Relaxed structures: F-43m BeSe(110) on Fm-3m PbSe(110)

4 cells of BeSe(110) on 3 of PbSe(110), with [1-10] along [1-1-2]; the film is strained by +3.2% and +3.2% in the plane and −1.1% along its normal. The learned potential PET-MAD placed the film on the substrate, for up to three pairs of terminations. DFT then relaxed up to 6 Å on each side of the interface, with the rest of the substrate held and the rest of the film rigid, and the same atoms of each slab alone.

The interface (40 Be, 33 Pb and 73 Se atoms), relaxed in r2SCAN+rVV10:
146
Lattice="4.3452 6.145 0 -8.6904 6.145 0 0 0 53.76" pbc="T T F"
Pb 0.002 0.197 6.617
Se -0.003 2.987 6.579
Pb -4.344 6.342 6.617
Pb 0.002 6.342 6.617
Se -4.348 9.132 6.579
Se -0.003 9.132 6.579
Pb -2.175 3.083 8.523
Pb 2.17 3.083 8.523
Se -6.516 6.138 8.547
Se -2.171 6.138 8.547
Se 2.174 6.138 8.547
Pb -2.175 9.228 8.523
Pb 0.001 0.026 10.93
Se 0.002 3.039 10.931
Pb -4.344 6.171 10.93
Pb 0.001 6.171 10.93
Se -4.343 9.184 10.931
Se 0.002 9.185 10.931
Pb -2.173 3.072 13.012
Pb 2.173 3.073 13.012
Se -6.518 6.145 13.012
Se -2.173 6.145 13.012
Se 2.173 6.145 13.012
Pb -2.173 9.217 13.012
Pb 0 0 15.185
Se -4.345 3.072 15.185
Se 0 3.072 15.185
Pb -4.345 6.145 15.185
Pb 0 6.145 15.185
Se -4.345 9.217 15.185
Pb -2.173 3.072 17.358
Pb 2.173 3.073 17.358
Se -6.518 6.145 17.358
Se -2.173 6.145 17.358
Se 2.173 6.145 17.358
Pb -2.173 9.217 17.358
Pb 0 0 19.53
Se -4.345 3.072 19.53
Se 0 3.072 19.53
Pb -4.345 6.145 19.53
Pb 0 6.145 19.53
Se -4.345 9.217 19.53
Pb -2.173 3.072 21.703
Pb 2.173 3.073 21.703
Se -6.518 6.145 21.703
Se -2.173 6.145 21.703
Se 2.173 6.145 21.703
Pb -2.173 9.217 21.703
Pb -0.028 0.097 23.818
Se -4.246 3.047 23.777
Se -0.018 3.055 23.81
Pb -4.326 6.151 23.779
Pb 0.04 6.169 23.818
Se -4.468 9.183 23.81
Pb -2.125 9.251 25.948
Se 2.185 6.146 26.07
Pb -6.456 9.244 26.127
Se -2.158 6.121 26.164
Se -6.539 6.164 26.201
Pb -2.098 3.085 26.363
Se -4.218 9.152 27.873
Se -0.139 9.288 27.999
Pb -4.329 6.313 28.075
Pb 0.022 6.472 28.12
Pb -4.344 12.227 28.177
Se -0.008 2.782 28.602
Be -0.782 2.869 30.741
Se 1.473 8.054 30.89
Se -2.883 11.174 30.919
Se -0.784 5.139 30.964
Se -5.12 8.081 30.975
Be -3.186 9.034 31.372
Be -5.337 5.986 31.478
Be 1.158 6.006 31.46
Se 0.341 1.986 32.636
Se -1.793 8.106 32.749
Be 0.396 8.834 32.682
Be -3.996 12.009 32.707
Se -3.946 4.983 32.764
Se 2.564 4.993 32.751
Be -1.826 5.825 32.764
Be -6.217 8.839 32.76
Be -0.727 2.721 34.498
Se 1.451 8.097 34.54
Se -2.905 11.192 34.537
Se -0.721 5.027 34.555
Be -5.085 5.801 34.571
Be 1.439 5.807 34.563
Se -5.071 8.097 34.563
Be -2.913 8.895 34.563
Se 0.365 1.957 36.341
Se -3.981 5.029 36.341
Se 2.537 5.029 36.341
Be -1.822 5.806 36.342
Se -1.808 8.102 36.341
Be -6.167 8.879 36.342
Be 0.351 8.879 36.342
Be -3.995 11.951 36.342
Be -0.736 2.734 38.144
Se -0.722 5.029 38.143
Be -5.081 5.806 38.144
Be 1.437 5.806 38.144
Se -5.067 8.102 38.143
Se 1.451 8.102 38.143
Be -2.908 8.879 38.144
Se -2.894 11.174 38.143
Se 0.365 1.957 39.945
Se -3.981 5.029 39.945
Se 2.537 5.029 39.945
Be -1.822 5.806 39.946
Se -1.808 8.102 39.945
Be -6.167 8.879 39.946
Be 0.351 8.879 39.946
Be -3.995 11.951 39.946
Be -0.736 2.734 41.748
Se -0.722 5.029 41.747
Be -5.081 5.806 41.748
Be 1.437 5.806 41.748
Se -5.067 8.102 41.747
Se 1.451 8.102 41.747
Be -2.908 8.879 41.748
Se -2.894 11.174 41.747
Se 0.357 1.961 43.541
Se -3.988 5.034 43.541
Se 2.53 5.034 43.541
Be -1.825 5.809 43.527
Se -1.815 8.106 43.541
Be -6.17 8.882 43.527
Be 0.348 8.882 43.527
Be -3.997 11.954 43.527
Se -0.715 5.026 45.344
Se -5.06 8.098 45.344
Se 1.457 8.099 45.344
Se -2.888 11.171 45.344
Be -0.732 2.734 45.384
Be -5.077 5.806 45.384
Be 1.441 5.806 45.384
Be -2.904 8.879 45.384
Be -2.13 6.026 46.675
Be -6.475 9.099 46.675
Be 0.043 9.099 46.675
Be -4.302 12.171 46.675
Se 0.321 1.989 47.199
Se -4.024 5.061 47.199
Se 2.494 5.061 47.199
Se -1.851 8.134 47.199

The strained slab of F-43m BeSe(110) alone (40 Be and 40 Se atoms), relaxed in r2SCAN+rVV10:
80
Lattice="4.3452 6.145 0 -8.6904 6.145 0 0 0 30.24" pbc="T T F"
Se -0.766 5.063 6.957
Se -5.112 8.136 6.957
Se 1.406 8.136 6.957
Se -2.939 11.209 6.957
Be -1.038 2.951 7.475
Be -5.383 6.023 7.475
Be 1.135 6.024 7.475
Be -3.21 9.096 7.475
Se 0.364 1.96 8.815
Se -3.981 5.032 8.815
Se 2.536 5.032 8.815
Be -1.827 5.813 8.769
Se -1.809 8.105 8.815
Be -6.172 8.886 8.769
Be 0.345 8.886 8.769
Be -4 11.958 8.768
Be -0.746 2.744 10.636
Se -0.739 5.044 10.619
Be -5.092 5.817 10.636
Be 1.426 5.817 10.636
Se -5.085 8.117 10.619
Se 1.433 8.117 10.619
Be -2.919 8.89 10.636
Se -2.912 11.189 10.619
Se 0.357 1.965 12.418
Se -3.988 5.037 12.418
Se 2.53 5.037 12.418
Be -1.829 5.814 12.419
Se -1.816 8.11 12.418
Be -6.175 8.886 12.419
Be 0.343 8.886 12.419
Be -4.002 11.959 12.419
Be -0.743 2.741 14.221
Se -0.729 5.037 14.22
Be -5.088 5.814 14.221
Be 1.429 5.814 14.221
Se -5.074 8.11 14.22
Se 1.443 8.11 14.22
Be -2.916 8.886 14.221
Se -2.902 11.182 14.22
Se 0.357 1.965 16.022
Se -3.988 5.037 16.022
Se 2.53 5.037 16.022
Be -1.829 5.814 16.023
Se -1.816 8.11 16.022
Be -6.175 8.886 16.023
Be 0.343 8.886 16.023
Be -4.002 11.959 16.023
Be -0.743 2.741 17.824
Se -0.729 5.037 17.824
Be -5.088 5.814 17.824
Be 1.429 5.814 17.824
Se -5.074 8.11 17.824
Se 1.443 8.11 17.824
Be -2.916 8.886 17.824
Se -2.902 11.182 17.824
Se 0.35 1.969 19.618
Se -3.995 5.041 19.618
Se 2.523 5.041 19.618
Be -1.832 5.817 19.604
Se -1.823 8.114 19.618
Be -6.177 8.89 19.604
Be 0.34 8.89 19.604
Be -4.005 11.962 19.604
Se -0.723 5.034 21.421
Se -5.068 8.106 21.421
Se 1.45 8.106 21.421
Se -2.895 11.179 21.421
Be -0.739 2.741 21.461
Be -5.084 5.814 21.461
Be 1.433 5.814 21.461
Be -2.912 8.886 21.461
Be -2.137 6.034 22.752
Be -6.482 9.106 22.752
Be 0.036 9.106 22.752
Be -4.31 12.179 22.752
Se 0.314 1.997 23.276
Se -4.031 5.069 23.276
Se 2.487 5.069 23.276
Se -1.859 8.142 23.276
